Relaxed surfaces of YTaN2 (Pnma)

Miller indices refer to the conventional cell with roughly a = 5.7 Å, b = 3.3 Å, c = 11.0 Å. A slab's termination, or an adsorbate's site, needn't be the most stable one. Unless it was free, the lattice is the bulk crystal's, which may come from another functional.

A (103) slab (32 N, 16 Ta and 16 Y atoms), relaxed in r2SCAN:
64
Lattice="3.2277 0 0 0 20.2084 0 0 0 29.0336" pbc="T T F"
N 2.421 1.514 8.001
Y 2.421 19.228 8.145
N 0.807 17.55 8.211
Y 2.421 15.832 8.559
Ta 0.807 1.705 9.087
N 0.807 14.041 9.115
Ta 2.421 12.714 9.749
N 0.807 20.02 9.718
N 2.421 10.736 10.201
Ta 0.807 17.989 10.424
N 2.421 16.504 10.687
Ta 2.421 8.826 10.804
N 2.421 6.645 10.854
Y 2.421 4.182 10.983
N 0.807 2.224 11.157
Y 2.421 0.366 11.546
Y 0.807 14.995 11.485
N 2.421 13.196 11.604
Y 0.807 11.332 12.016
Ta 0.807 6.724 12.131
N 0.807 8.958 12.092
N 0.807 19.002 12.39
N 0.807 4.698 12.555
Ta 2.421 17.53 12.698
Ta 0.807 2.669 13.209
N 2.421 15.491 13.318
Ta 2.421 13.52 13.749
N 2.421 1.248 13.776
N 2.421 11.305 13.795
Y 2.421 8.872 14.009
N 0.807 7.005 14.208
Y 2.421 5.176 14.478
Y 0.807 19.771 14.556
N 2.421 17.942 14.826
Y 0.807 16.075 15.025
N 0.807 13.642 15.238
N 0.807 3.491 15.258
Ta 0.807 11.427 15.285
N 0.807 9.456 15.716
Ta 2.421 2.07 15.824
Ta 0.807 7.417 16.335
N 2.421 0.041 16.478
N 2.421 5.945 16.644
N 2.421 15.989 16.942
Ta 2.421 18.223 16.903
Y 2.421 13.615 17.017
N 0.807 11.752 17.429
Y 0.807 4.373 17.488
Y 2.421 9.953 17.548
N 2.421 2.515 17.876
Y 0.807 0.557 18.051
Ta 0.807 16.121 18.23
N 0.807 18.303 18.18
N 0.807 8.444 18.346
Ta 2.421 6.958 18.609
N 0.807 14.211 18.833
N 2.421 4.927 19.315
Ta 0.807 12.233 19.284
Ta 2.421 3.034 19.946
N 2.421 10.906 19.918
Y 0.807 9.116 20.475
N 2.421 7.397 20.822
Y 0.807 5.719 20.889
N 0.807 3.225 21.032

A (304) slab (56 N, 28 Ta and 28 Y atoms), relaxed in r2SCAN:
112
Lattice="3.2277 0 0 0 40.0062 0 0 0 26.0392" pbc="T T F"
N 2.421 5.041 7.578
N 0.807 8.117 7.8
Ta 2.421 6.851 7.974
Y 2.421 10.195 8.019
Y 0.807 17.008 7.998
Ta 0.807 0.098 8.092
N 0.807 11.771 8.299
N 2.421 18.642 8.295
N 2.421 28.285 8.489
N 0.807 1.841 8.658
N 2.421 22.4 8.685
Y 2.421 13.527 8.848
Y 0.807 20.257 8.883
Y 0.807 4.148 8.978
Ta 0.807 23.561 9.08
N 0.807 25.566 9.093
Ta 2.421 30.276 9.147
N 2.421 32.251 9.319
N 2.421 15.926 9.416
Ta 0.807 27.506 9.374
N 0.807 35.684 9.523
Y 2.421 37.444 9.544
Ta 2.421 34.234 9.671
N 0.807 39.287 9.815
N 2.421 6.535 9.86
N 2.421 9.907 10.215
N 0.807 29.903 10.328
Y 2.421 1.331 10.414
Y 0.807 8.169 10.448
Ta 2.421 17.992 10.417
Ta 0.807 11.392 10.495
N 0.807 13.516 10.564
N 2.421 20.068 10.717
N 2.421 3.68 10.842
Ta 0.807 15.593 10.902
Ta 2.421 22.087 11.042
Y 2.421 25.426 11.084
N 0.807 23.585 11.152
Y 0.807 32.124 11.247
N 0.807 27.217 11.418
N 2.421 34.01 11.568
Ta 2.421 5.769 11.782
N 0.807 17.655 11.81
N 2.421 37.539 11.793
Ta 0.807 39.045 12.023
N 0.807 1.217 12.114
Y 2.421 29.061 12.067
Y 0.807 35.75 12.103
Ta 0.807 3.361 12.313
N 2.421 7.874 12.26
Ta 2.421 10.028 12.446
Y 2.421 13.319 12.477
Y 0.807 19.903 12.594
N 0.807 11.52 12.681
N 2.421 31.405 12.832
N 0.807 15.061 12.968
N 2.421 21.753 13.071
N 0.807 5.41 13.207
Y 2.421 16.911 13.445
N 2.421 25.294 13.358
Y 0.807 23.496 13.562
Ta 0.807 26.787 13.593
Ta 2.421 33.454 13.726
N 0.807 28.94 13.779
Y 2.421 1.064 13.936
N 2.421 35.597 13.925
Y 0.807 7.754 13.972
Ta 2.421 37.776 14.016
N 2.421 19.159 14.23
N 0.807 39.282 14.246
Ta 0.807 31.045 14.257
N 0.807 2.804 14.471
N 2.421 9.598 14.622
Y 2.421 4.69 14.792
N 2.421 13.229 14.887
Y 0.807 11.388 14.955
Ta 0.807 14.727 14.997
Ta 2.421 21.222 15.137
N 0.807 33.135 15.197
N 0.807 16.746 15.322
N 2.421 23.299 15.476
Ta 2.421 25.423 15.545
Ta 0.807 18.822 15.623
Y 2.421 28.645 15.592
Y 0.807 35.483 15.625
N 2.421 6.911 15.712
N 0.807 26.907 15.824
N 0.807 30.28 16.179
N 2.421 37.534 16.224
Ta 0.807 2.58 16.368
N 2.421 1.131 16.516
Y 0.807 39.376 16.495
N 0.807 20.888 16.624
N 0.807 4.563 16.72
Ta 2.421 9.308 16.665
Ta 0.807 6.538 16.892
N 2.421 11.248 16.946
Ta 2.421 13.254 16.959
Y 2.421 32.666 17.061
Y 2.421 16.557 17.156
Y 0.807 23.288 17.191
N 0.807 14.414 17.354
N 2.421 34.973 17.381
N 0.807 8.529 17.55
N 0.807 18.173 17.744
N 2.421 25.043 17.74
Ta 2.421 36.716 17.947
Y 2.421 19.807 18.041
Y 0.807 26.619 18.02
Ta 0.807 29.964 18.065
N 2.421 28.697 18.239
N 0.807 31.774 18.461
